Relaxed crystal structures

CdSiP2 (Pna21), relaxed in r2SCAN+rVV10:
{"group": "Pna2_1", "cell": {"a": 6.607, "b": 7.953, "c": 6.419}, "sites": [["Cd", "4a", 0.0882, 0.6218, 0.998], ["Si", "4a", 0.0679, 0.1259, -0.0048], ["P", "4a", 0.0552, 0.1062, 0.3469], ["P", "4a", 0.1062, 0.6452, 0.3939]]}

CdSiP2 (Pca21), relaxed in r2SCAN+rVV10:
{"group": "Pca2_1", "cell": {"a": 6.591, "b": 7.989, "c": 12.775}, "sites": [["Cd", "4a", 0.8905, 0.6244, 0], ["Cd", "4a", 0.2315, 0.1281, 0.2508], ["Si", "4a", 0.8816, 0.1245, -0.0006], ["Si", "4a", 0.2379, 0.6246, 0.2499], ["P", "4a", 0.8708, 0.146, 0.1764], ["P", "4a", 0.9137, 0.6021, 0.1986], ["P", "4a", 0.2529, 0.6465, 0.4251], ["P", "4a", 0.2911, 0.104, 0.4483]]}
